Relaxed point defects in Nd3La5O12 (P3m1)

Each is one defect in a periodic cell, named by the atoms that it adds and removes. Nearby atoms may have rearranged, and its site needn't be the most stable one. Unless it was free, the lattice is the bulk crystal's, which may come from another functional.

La in place of one O atom (La16Nd9O35, charge +4, atomic moments summing to 0.5 μB), relaxed in r2SCAN:
60
Lattice="7.8087 0 -6.0865 -3.9043 6.7625 -6.0865 3.9043 6.7625 6.0865" pbc="T T T"
O 3.849 9.344 -8.588
O 1.992 5.627 -8.226
O 5.77 5.691 -8.03
La 5.646 8.042 -7.807
La 3.813 4.427 -7.589
La 1.948 7.964 -7.643
O 5.874 10.199 -6.162
O 0.069 6.766 -6.124
O 3.745 7.076 -6.114
O 7.579 13.23 -6.135
O 6.212 3.605 -5.593
O 7.845 6.319 -5.577
Nd 7.707 1.706 -5.067
Nd 5.411 6.003 -4.953
La 3.949 2.255 -4.671
La 7.879 8.967 -4.658
La -0.095 9.042 -4.649
Nd -1.94 5.473 -4.519
Nd 1.849 5.761 -4.508
Nd 3.794 8.98 -4.461
Nd 5.921 12.292 -4.464
O 3.789 4.54 -4.185
O -2.059 7.739 -4.097
O 3.899 11.275 -4.072
O 5.832 1.014 -3.985
O 5.873 8.066 -4.042
La 7.821 4.484 -3.898
O 1.793 7.967 -3.879
O 7.848 11.186 -3.86
O 0.019 4.519 -3.838
O 9.499 5.407 -2.534
O 6.223 5.498 -2.539
O 3.9 2.364 -2.205
O 7.93 8.961 -2.173
O 1.939 12.44 -2.156
O -0.103 8.954 -2.148
O 3.876 9.084 -2.149
O -0.02 2.158 -1.899
O 1.99 5.641 -1.88
La 4.137 4.648 -1.808
La 9.722 7.604 -1.757
La 5.869 7.855 -1.627
La 1.98 7.988 -1.563
La -0.054 11.241 -1.564
La 2.059 1.102 -1.542
La -0.034 4.508 -1.381
La 3.912 11.299 -1.442
La 7.799 4.5 -0.786
O 5.866 3.363 -0.053
O 4.247 6.728 -0.064
O 7.809 6.742 -0.053
O 5.77 10.073 -0.063
O 1.97 10.244 -0.01
O 1.564 3.542 0.484
Nd 2.452 5.819 1.001
Nd 4.066 9.115 1.523
Nd 5.89 5.718 1.607
O 2.16 7.878 1.965
O 3.989 4.529 2.091
O 5.907 7.94 2.208

La in place of one O atom (La16Nd9O35, charge -2, atomic moments summing to 0.6 μB), loosely relaxed in r2SCAN:
60
Lattice="7.8087 0 -6.0865 -3.9043 6.7625 -6.0865 3.9043 6.7625 6.0865" pbc="T T T"
O 2.005 5.684 -8.361
O 3.822 8.979 -8.355
O 5.873 5.65 -8.328
La 1.78 7.904 -7.982
La 3.919 4.555 -7.605
La 5.789 7.854 -7.536
O -0.185 6.709 -6.172
O 5.949 3.466 -6.104
O 4.225 6.562 -6.141
O 7.764 6.652 -6.076
O 1.978 3.479 -5.979
O 5.873 10.229 -6.049
La 2.352 8.031 -5.256
La 3.797 2.275 -4.72
Nd 7.804 2.317 -4.618
Nd -1.901 5.668 -4.584
La 7.898 9.061 -4.578
Nd 5.924 12.354 -4.635
Nd 5.847 5.628 -4.539
La -0.162 9.056 -4.539
Nd 1.927 5.405 -4.437
O 5.813 1.133 -4.222
Nd 4.47 9.332 -4.098
O 7.888 11.323 -3.974
O -0.037 4.415 -3.941
O 3.948 4.426 -3.926
O 7.804 4.493 -3.902
O -2.046 7.902 -3.925
O 3.908 11.525 -3.89
O 6.125 7.788 -3.809
O 3.74 2.256 -2.304
O -0.029 2.221 -2.23
O 5.848 5.597 -2.16
O 9.72 5.633 -2.159
O 1.89 12.392 -2.195
O 1.904 5.57 -2.096
O -0.061 8.998 -2.064
O 7.896 9.036 -2.041
O 3.994 9.059 -1.77
La 1.977 7.878 -1.595
La 1.87 1.091 -1.538
La -0.066 4.503 -1.464
La 3.895 4.528 -1.479
La 9.781 7.849 -1.452
La -0.02 11.257 -1.483
La 7.77 4.457 -1.442
La 5.945 7.784 -1.404
La 3.898 11.378 -1.424
O 5.725 3.604 -0.097
O 7.762 6.673 -0.1
O 3.874 6.634 -0.004
O 1.958 10.247 0.046
O 1.845 3.342 0.08
Nd 3.855 8.977 1.436
Nd 5.772 5.537 1.527
Nd 1.874 5.648 1.514
O 5.78 7.837 2.006
O 1.966 7.867 2.146
O 3.777 4.535 2.183
O 3.921 6.743 6.03

La in place of one O atom (La16Nd9O35, charge -4, atomic moments summing to 0.6 μB), loosely relaxed in r2SCAN:
60
Lattice="7.8087 0 -6.0865 -3.9043 6.7625 -6.0865 3.9043 6.7625 6.0865" pbc="T T T"
O 5.856 5.655 -8.322
O 1.973 5.775 -8.345
O 3.867 9.015 -8.348
La 1.823 7.979 -7.933
La 3.843 4.565 -7.616
La 5.79 7.847 -7.516
O -0.344 6.751 -6.235
O 6.007 3.447 -6.098
O 2.055 3.481 -6.073
O 4.248 6.526 -6.126
O 7.747 6.626 -6.082
O 5.864 10.24 -6.042
La 2.373 7.919 -5.206
La 3.794 2.265 -4.687
Nd 7.811 2.326 -4.621
Nd -1.932 5.717 -4.603
La -0.128 9.004 -4.567
Nd 5.887 12.35 -4.601
Nd 5.891 5.647 -4.542
La 7.88 9.124 -4.544
Nd 1.984 5.222 -4.332
O 5.826 1.155 -4.19
O -0.137 4.437 -4.018
Nd 4.463 9.334 -4.033
O 7.884 11.377 -3.971
O 4.082 4.41 -3.886
O 7.823 4.501 -3.892
O -2.041 7.931 -3.9
O 3.862 11.53 -3.913
O 6.133 7.798 -3.82
O -0.073 2.207 -2.272
O 3.769 2.224 -2.29
O 9.735 5.635 -2.176
O 1.855 12.394 -2.24
O 5.888 5.636 -2.124
O -0.068 8.986 -2.054
O 7.961 9.044 -2.052
O 1.908 5.563 -2.007
O 3.948 9.047 -1.663
La 1.864 1.114 -1.592
La 1.956 7.862 -1.584
La -0.089 4.475 -1.509
La 3.919 4.517 -1.478
La -0.009 11.242 -1.482
La 7.79 4.472 -1.428
La 9.794 7.833 -1.443
La 5.976 7.852 -1.413
La 3.901 11.416 -1.431
O 5.706 3.568 -0.111
O 7.815 6.699 -0.116
O 3.851 6.569 0.026
O 1.877 10.304 0.005
O 1.827 3.297 0.054
Nd 3.887 9 1.415
Nd 5.725 5.502 1.502
Nd 1.886 5.658 1.491
O 5.782 7.783 1.929
O 1.966 7.874 2.097
O 3.752 4.48 2.17
O 3.928 6.781 6.025

Nd in place of one O atom (La15Nd10O35, charge +1), loosely relaxed in r2SCAN:
60
Lattice="7.8087 0 -6.0865 -3.9043 6.7625 -6.0865 3.9043 6.7625 6.0865" pbc="T T T"
O 5.909 5.687 -8.29
O 3.863 9.045 -8.315
O 1.974 5.607 -8.199
La 3.926 4.535 -7.554
La 5.853 7.923 -7.641
La 1.948 7.843 -7.485
O 5.68 3.247 -6.07
O 4.089 6.781 -6.136
O 7.764 6.946 -6.098
O 5.842 10.17 -6.106
O 1.933 3.385 -5.955
O 0.171 6.56 -5.951
O 2.191 10.13 -5.972
O 8.012 4.367 -4.743
Nd 5.931 5.68 -4.692
Nd -1.917 5.621 -4.583
La 0.32 8.826 -4.586
La 7.775 9.112 -4.604
Nd 7.501 2.11 -4.531
La 3.785 2.273 -4.52
Nd 1.937 5.52 -4.511
Nd 3.988 9.023 -4.505
Nd 5.831 12.397 -4.497
O -2.019 8 -4.293
O 3.995 4.543 -3.956
O -0.016 4.51 -3.869
O 2.142 7.781 -3.894
O 5.88 7.864 -3.926
O 3.907 11.277 -3.902
O 7.817 11.362 -3.918
O 5.622 1.055 -3.784
O 6.072 5.58 -2.346
O 9.651 5.634 -2.264
O -0.133 2.237 -2.221
O 0.062 9.003 -2.233
O 7.735 9.071 -2.165
O 1.852 12.331 -2.206
O 1.958 5.651 -2.128
O 3.942 9.036 -2.132
O 3.884 2.283 -1.716
La 4.083 4.684 -1.606
La -0.106 11.26 -1.567
La 1.739 0.993 -1.491
La 5.879 7.875 -1.491
La 9.678 7.922 -1.478
La 3.892 11.278 -1.451
La -0.047 4.509 -1.443
La 1.997 7.884 -1.425
La 7.834 4.472 -1.309
O 7.702 6.685 0.014
O 11.439 6.71 -0.024
O 3.953 6.835 -0.037
O 1.979 10.269 0.023
Nd 2.212 3.237 0.065
Nd 5.84 5.599 1.528
Nd 1.931 5.911 1.543
Nd 3.913 9.078 1.539
O 3.77 4.491 1.926
O 1.916 8.057 2.126
O 5.795 7.839 2.192

Nd in place of one O atom (La15Nd10O35, charge +3, atomic moments summing to 1.5 μB), loosely relaxed in r2SCAN:
60
Lattice="7.8087 0 -6.0865 -3.9043 6.7625 -6.0865 3.9043 6.7625 6.0865" pbc="T T T"
O 5.702 5.953 -8.446
O 3.924 8.996 -8.333
O 1.923 5.629 -8.204
La 3.858 4.595 -7.577
La 1.935 7.859 -7.453
La 5.817 7.989 -7.354
O 5.734 3.389 -6.098
O 0.098 6.51 -6.058
O 3.972 6.748 -6.082
O 7.772 6.917 -6.096
O 2.276 10.123 -6.083
O 5.816 10.175 -6.076
O 7.588 13.377 -6.085
O 1.901 3.401 -5.923
O -2.013 8.128 -4.842
La 3.83 2.28 -4.656
O 8.049 4.396 -4.601
Nd 5.936 5.635 -4.603
Nd -2.012 5.681 -4.645
La 0.213 8.82 -4.583
Nd 7.519 2.124 -4.497
Nd 3.931 8.997 -4.482
La 7.841 9.083 -4.481
Nd 5.771 12.408 -4.479
Nd 1.953 5.493 -4.443
O 5.881 7.887 -3.961
O 4.006 4.495 -3.865
O -0.11 4.555 -3.871
O 3.9 11.241 -3.887
O 7.772 11.318 -3.927
O 2.083 7.705 -3.83
O 5.6 1.118 -3.747
O 1.759 12.122 -2.352
O 6.154 5.645 -2.317
O 9.837 5.629 -2.287
O -0.045 8.993 -2.251
O 3.915 8.986 -2.139
O 7.804 9.052 -2.064
O 0.219 2.38 -1.941
O 1.945 5.394 -1.928
La -0.355 4.736 -1.56
La 1.931 0.739 -1.515
O 3.699 2.358 -1.491
La 4.244 4.676 -1.487
La 5.884 7.902 -1.5
La 7.943 4.479 -1.413
La 1.976 7.846 -1.431
La 9.814 7.915 -1.432
La 3.881 11.205 -1.447
La -0.076 11.181 -1.32
Nd 1.862 3.41 -0.208
O 7.824 6.655 0.032
O 3.971 6.965 -0.007
O 1.898 10.243 0.017
O 3.711 4.368 1.236
Nd 5.888 5.542 1.453
Nd 2.016 5.944 1.547
Nd 4.023 9.069 1.627
O 5.902 7.792 2.209
O 2.059 8.101 2.288

Nd in place of one O atom (La15Nd10O35, charge +5), loosely relaxed in r2SCAN:
60
Lattice="7.8087 0 -6.0865 -3.9043 6.7625 -6.0865 3.9043 6.7625 6.0865" pbc="T T T"
O 1.984 5.616 -8.231
O 5.785 5.693 -7.994
La 5.619 8.07 -7.847
La 3.815 4.429 -7.612
La 1.94 7.952 -7.647
O 5.859 10.162 -6.154
O 0.098 6.753 -6.133
O 3.777 7.127 -6.144
O 7.552 13.233 -6.144
O 6.227 3.638 -5.56
O 7.846 6.311 -5.561
Nd 7.703 1.723 -5.068
Nd 5.45 5.989 -5.066
La 3.961 2.313 -4.637
La 7.83 8.94 -4.637
La -0.078 9.037 -4.636
Nd -1.96 5.451 -4.529
Nd 1.794 5.735 -4.531
Nd 3.8 9.012 -4.475
Nd 5.912 12.311 -4.474
O 3.803 4.681 -4.132
O -2.054 7.718 -4.13
O 3.905 11.269 -4.074
O 5.814 1.03 -3.99
O 5.791 7.976 -3.991
Nd 7.808 4.505 -3.89
O 1.858 7.918 -3.867
O 7.831 11.177 -3.866
O -0.001 4.506 -3.84
O 7.743 2.61 -2.551
O 9.48 5.406 -2.556
O 6.195 5.509 -2.557
O 3.897 2.387 -2.192
O -0.11 8.946 -2.19
O 7.924 8.958 -2.19
O 3.872 8.998 -2.146
O 1.953 12.435 -2.145
O -0.007 2.159 -1.904
O 2.035 5.674 -1.902
La 4.176 4.627 -1.761
La 9.726 7.595 -1.76
La 5.913 7.863 -1.559
La -0.054 11.233 -1.558
La 2.073 1.086 -1.526
La 1.928 8.013 -1.524
La 3.905 11.271 -1.456
La -0.002 4.503 -1.379
La 7.81 4.51 -0.798
O 5.866 3.373 -0.073
O 4.285 6.686 -0.057
O 7.793 6.755 -0.067
O 5.801 10.064 -0.052
O 1.91 10.237 -0.049
O 1.542 3.574 0.53
Nd 2.461 5.81 1.021
Nd 5.904 5.722 1.611
Nd 4.072 9.1 1.556
O 2.152 7.89 1.955
O 4.009 4.52 2.098
O 5.93 7.952 2.219

Nd in place of one O atom (La15Nd10O35, charge -1), loosely relaxed in r2SCAN:
60
Lattice="7.8087 0 -6.0865 -3.9043 6.7625 -6.0865 3.9043 6.7625 6.0865" pbc="T T T"
O 2.011 5.641 -8.398
O 3.89 9.056 -8.397
O 5.856 5.648 -8.301
La 1.93 7.909 -7.977
La 3.928 4.56 -7.584
La 5.803 7.868 -7.55
O 4.141 6.652 -6.154
O 5.904 3.467 -6.123
O -0.148 6.683 -6.123
O 7.74 6.72 -6.064
O 1.934 3.408 -5.972
O 5.802 10.217 -6.003
Nd 2.049 7.838 -5.252
La 3.83 2.233 -4.693
Nd 5.911 12.366 -4.658
Nd 7.817 2.343 -4.647
Nd -1.895 5.649 -4.561
La 7.891 9.032 -4.617
Nd 5.812 5.69 -4.545
La -0.224 9.124 -4.489
Nd 1.931 5.307 -4.362
Nd 4.183 9.212 -4.37
O 5.86 1.13 -4.223
O 7.784 4.552 -3.966
O 7.848 11.279 -3.994
O -0.058 4.385 -3.865
O 3.967 4.413 -3.9
O -2.063 7.886 -3.927
O 5.989 7.925 -3.865
O 3.962 11.387 -3.881
O 3.838 2.231 -2.275
O -0.002 2.209 -2.158
O 5.846 5.641 -2.18
O 9.733 5.644 -2.165
O 1.949 12.386 -2.196
O 7.841 9.045 -2.084
O 1.946 5.535 -2.015
O -0.061 9.049 -2.039
O 3.994 9.085 -2.021
La 1.979 7.881 -1.598
La 1.934 1.087 -1.51
La 7.784 4.508 -1.488
La 9.772 7.877 -1.455
La 0.019 11.312 -1.472
La -0.07 4.508 -1.429
La 3.949 4.497 -1.445
La 5.878 7.839 -1.437
La 3.926 11.342 -1.423
O 0.032 13.478 -0.071
O 5.838 3.542 -0.042
O 3.936 6.723 -0.009
O 7.757 6.677 -0.041
O 2.017 10.222 0.032
O 1.883 3.358 0.116
Nd 5.848 5.562 1.531
Nd 1.89 5.674 1.505
Nd 3.871 8.953 1.5
O 5.814 7.837 2.083
O 3.822 4.591 2.176
O 1.958 7.875 2.172

Nd in place of one O atom (La15Nd10O35, charge -3), loosely relaxed in r2SCAN:
60
Lattice="7.8087 0 -6.0865 -3.9043 6.7625 -6.0865 3.9043 6.7625 6.0865" pbc="T T T"
O 5.864 5.639 -8.323
O 1.967 5.737 -8.311
O 3.863 8.989 -8.323
La 1.81 7.946 -7.863
La 3.865 4.555 -7.602
La 5.786 7.83 -7.51
O -0.379 6.675 -6.227
O 5.971 3.427 -6.087
O 4.2 6.527 -6.123
O 7.754 6.59 -6.081
O 2.058 3.497 -6.004
O 5.914 10.252 -6.039
Nd 2.493 8.126 -5.211
La 3.826 2.267 -4.69
Nd 7.808 2.312 -4.592
Nd -1.932 5.67 -4.593
La -0.128 9.001 -4.574
La 7.896 9.1 -4.562
Nd 5.914 12.395 -4.6
Nd 1.954 5.405 -4.486
Nd 5.851 5.634 -4.531
O 5.823 1.16 -4.131
O -0.028 4.432 -4.013
Nd 4.554 9.39 -3.995
O 3.966 4.426 -3.907
O 7.794 4.487 -3.873
O -2.026 7.907 -3.91
O 7.87 11.35 -3.949
O 3.885 11.575 -3.922
O 6.162 7.777 -3.813
O -0.037 2.229 -2.294
O 3.737 2.24 -2.283
O 1.833 12.388 -2.254
O 9.724 5.623 -2.174
O 1.891 5.555 -2.149
O 5.865 5.608 -2.128
O -0.051 8.953 -2.066
O 7.939 9.038 -2.053
La 1.849 1.083 -1.569
La 1.993 7.855 -1.61
O 4.003 9.049 -1.642
La -0.075 4.487 -1.498
La 3.89 4.525 -1.488
La 9.8 7.838 -1.476
La -0.033 11.224 -1.501
La 7.779 4.452 -1.412
La 5.996 7.797 -1.4
La 3.854 11.416 -1.435
O 5.685 3.578 -0.105
O 7.836 6.715 -0.124
O 1.802 3.336 0.036
O 3.825 6.572 0.004
O 1.906 10.286 0.033
Nd 3.861 8.986 1.379
Nd 5.722 5.507 1.502
Nd 1.867 5.633 1.507
O 5.775 7.828 1.926
O 1.972 7.866 2.102
O 3.747 4.472 2.162
O 3.905 6.772 6.043

Nd in place of one O atom (La15Nd10O35, charge +2, atomic moments summing to 2.2 μB), loosely relaxed in r2SCAN:
60
Lattice="7.8087 0 -6.0865 -3.9043 6.7625 -6.0865 3.9043 6.7625 6.0865" pbc="T T T"
O 5.711 5.918 -8.414
O 3.934 9.021 -8.355
O 1.934 5.623 -8.207
La 3.858 4.575 -7.562
La 1.961 7.86 -7.47
La 5.832 7.994 -7.407
O 5.69 3.349 -6.087
O 3.993 6.768 -6.088
O 7.767 6.968 -6.11
O 2.292 10.117 -6.087
O 5.824 10.174 -6.082
O 7.566 13.348 -6.108
O 0.127 6.494 -6.039
O 1.906 3.393 -5.921
O -2.018 8.049 -4.83
La 3.836 2.288 -4.587
O 7.958 4.455 -4.642
Nd -2.007 5.661 -4.632
Nd 5.903 5.661 -4.595
La 0.211 8.832 -4.617
Nd 7.537 2.144 -4.527
Nd 3.933 9.008 -4.492
La 7.833 9.074 -4.497
Nd 5.795 12.4 -4.489
Nd 1.923 5.498 -4.428
O 3.985 4.517 -3.854
O 2.083 7.72 -3.852
O 5.875 7.896 -3.938
O 3.91 11.249 -3.886
O 7.778 11.309 -3.912
O 5.641 1.108 -3.774
O -0.112 4.531 -3.848
O 6.123 5.649 -2.293
O 9.813 5.612 -2.301
O -0.037 9.003 -2.274
O 1.784 12.142 -2.323
O 3.919 9.002 -2.147
O 7.791 9.048 -2.078
O 0.159 2.315 -1.939
O 1.945 5.469 -1.929
O 3.781 2.315 -1.569
La 1.934 0.754 -1.494
La -0.331 4.697 -1.507
La 4.218 4.677 -1.473
La 5.872 7.91 -1.476
La 7.927 4.483 -1.411
La 1.977 7.866 -1.439
La 9.79 7.9 -1.431
La -0.079 11.188 -1.354
La 3.894 11.214 -1.439
Nd 1.912 3.391 -0.19
O 7.816 6.659 0.033
O 3.963 6.999 0.003
O 1.892 10.237 0.017
O 3.777 4.42 1.264
Nd 5.893 5.554 1.466
Nd 2.004 5.925 1.526
Nd 4.015 9.05 1.644
O 5.899 7.793 2.224
O 2.04 8.078 2.278

Nd in place of one O atom (La15Nd10O35, charge +4, atomic moments summing to 0.5 μB), relaxed in r2SCAN:
60
Lattice="7.8087 0 -6.0865 -3.9043 6.7625 -6.0865 3.9043 6.7625 6.0865" pbc="T T T"
O 1.994 5.63 -8.226
O 5.768 5.695 -8.004
La 5.637 8.05 -7.816
La 3.806 4.429 -7.588
La 1.946 7.967 -7.647
O 5.865 10.199 -6.164
O 0.072 6.769 -6.125
O 3.744 7.096 -6.12
O 7.565 13.227 -6.143
O 6.23 3.616 -5.558
O 7.849 6.298 -5.546
Nd 7.703 1.707 -5.057
Nd 5.413 6.009 -4.962
La 3.949 2.26 -4.669
La 7.881 8.964 -4.656
La -0.096 9.04 -4.642
Nd -1.941 5.468 -4.52
Nd 1.844 5.763 -4.508
Nd 3.792 8.985 -4.46
Nd 5.917 12.289 -4.467
O 3.787 4.547 -4.194
O -2.057 7.729 -4.1
O 5.821 1.009 -3.985
O 5.873 8.071 -4.045
O 3.898 11.276 -4.049
Nd 7.816 4.489 -3.905
O 1.794 7.968 -3.874
O 7.848 11.185 -3.859
O 0.016 4.521 -3.832
O 9.487 5.395 -2.567
O 6.238 5.491 -2.565
O 7.753 2.599 -2.541
O 3.895 2.37 -2.202
O 7.937 8.959 -2.17
O 1.935 12.444 -2.154
O -0.103 8.946 -2.142
O 3.879 9.08 -2.144
O -0.024 2.159 -1.897
O 1.991 5.636 -1.872
La 4.144 4.655 -1.818
La 9.725 7.591 -1.768
La 5.872 7.852 -1.632
La 1.985 7.986 -1.56
La -0.05 11.236 -1.568
La 2.055 1.102 -1.543
La 3.911 11.301 -1.45
La -0.035 4.507 -1.367
La 7.797 4.498 -0.805
O 5.877 3.362 -0.054
O 4.257 6.72 -0.067
O 7.809 6.732 -0.055
O 5.771 10.077 -0.061
O 1.967 10.248 -0.014
O 1.545 3.546 0.517
Nd 2.456 5.81 1.008
Nd 4.07 9.117 1.525
Nd 5.895 5.72 1.604
O 2.166 7.879 1.958
O 4.002 4.522 2.092
O 5.91 7.942 2.208

Nd in place of one O atom (La15Nd10O35, charge -2, atomic moments summing to 0.7 μB), loosely relaxed in r2SCAN:
60
Lattice="7.8087 0 -6.0865 -3.9043 6.7625 -6.0865 3.9043 6.7625 6.0865" pbc="T T T"
O 3.853 8.99 -8.361
O 5.868 5.644 -8.327
O 1.989 5.684 -8.344
La 1.817 7.916 -7.919
La 3.906 4.549 -7.596
La 5.785 7.846 -7.53
O -0.215 6.705 -6.167
O 5.947 3.438 -6.104
O 4.2 6.55 -6.141
O 7.757 6.635 -6.068
O 2.008 3.484 -5.989
O 5.88 10.235 -6.05
Nd 2.365 8.05 -5.248
La 3.815 2.269 -4.699
Nd 7.809 2.315 -4.618
Nd -1.919 5.663 -4.583
La -0.15 9.041 -4.552
La 7.899 9.062 -4.584
Nd 5.915 12.382 -4.623
Nd 1.939 5.424 -4.459
Nd 5.845 5.636 -4.533
O 5.824 1.144 -4.164
Nd 4.461 9.332 -4.112
O -0.028 4.429 -3.965
O 7.864 11.32 -3.966
O 3.946 4.43 -3.916
O 7.795 4.494 -3.9
O -2.032 7.899 -3.927
O 3.901 11.532 -3.897
O 6.12 7.793 -3.812
O -0.022 2.227 -2.251
O 3.755 2.242 -2.287
O 9.72 5.629 -2.17
O 1.873 12.388 -2.2
O 1.896 5.579 -2.12
O 5.852 5.604 -2.147
O -0.055 8.979 -2.071
O 7.892 9.036 -2.069
O 4.009 9.063 -1.766
La 1.99 7.879 -1.58
La 1.873 1.091 -1.54
La -0.067 4.502 -1.473
La 3.889 4.526 -1.478
La 9.78 7.85 -1.467
La -0.032 11.243 -1.485
La 7.773 4.456 -1.439
La 5.958 7.789 -1.402
La 3.887 11.386 -1.424
O 5.706 3.595 -0.099
O 7.812 6.701 -0.105
O 3.86 6.62 0
O 1.941 10.253 0.045
O 1.838 3.342 0.059
Nd 3.864 8.981 1.431
Nd 5.756 5.521 1.528
Nd 1.871 5.643 1.508
O 5.784 7.829 1.987
O 1.971 7.869 2.131
O 3.77 4.513 2.18
O 3.905 6.756 6.045

Nd in place of one O atom (La15Nd10O35, charge -4, atomic moments summing to 0.5 μB), loosely relaxed in r2SCAN:
60
Lattice="7.8087 0 -6.0865 -3.9043 6.7625 -6.0865 3.9043 6.7625 6.0865" pbc="T T T"
O 1.955 5.731 -8.313
O 5.853 5.657 -8.324
O 3.878 9.003 -8.323
La 1.842 7.938 -7.828
La 3.858 4.548 -7.597
La 5.791 7.832 -7.501
O -0.477 6.733 -6.264
O 6.012 3.41 -6.106
O 2.12 3.489 -6.06
O 4.216 6.494 -6.108
O 7.731 6.58 -6.08
O 5.904 10.269 -6.032
Nd 2.489 8.035 -5.16
La 3.816 2.262 -4.655
Nd 7.804 2.322 -4.607
Nd -1.98 5.717 -4.61
La -0.118 8.963 -4.591
La 7.915 9.113 -4.582
Nd 5.898 12.406 -4.599
Nd 5.892 5.646 -4.523
Nd 2.004 5.27 -4.379
O 5.835 1.159 -4.104
O -0.129 4.484 -4.079
Nd 4.544 9.39 -3.954
O 4.086 4.415 -3.872
O 7.818 4.488 -3.875
O -2.033 7.929 -3.893
O 7.848 11.358 -3.947
O 3.877 11.585 -3.92
O 6.18 7.79 -3.816
O -0.089 2.234 -2.319
O 3.793 2.195 -2.262
O 1.8 12.401 -2.27
O 9.722 5.636 -2.205
O 1.898 5.591 -2.066
O 5.901 5.613 -2.097
O -0.065 8.946 -2.063
O 7.948 9.042 -2.092
La 1.837 1.132 -1.619
La 1.987 7.877 -1.561
La -0.08 4.483 -1.536
La 3.89 4.504 -1.491
La 9.792 7.846 -1.484
O 3.992 9.081 -1.541
La -0.047 11.216 -1.515
La 7.804 4.455 -1.417
La 5.997 7.81 -1.388
La 3.817 11.453 -1.429
O 5.662 3.535 -0.1
O 7.869 6.725 -0.131
O 1.796 3.296 0.018
O 3.855 6.522 0.01
O 1.832 10.357 -0.009
Nd 3.924 9.031 1.372
Nd 5.698 5.462 1.494
Nd 1.876 5.648 1.469
O 5.782 7.767 1.885
O 1.994 7.878 2.049
O 3.72 4.437 2.147
O 3.878 6.799 6.044
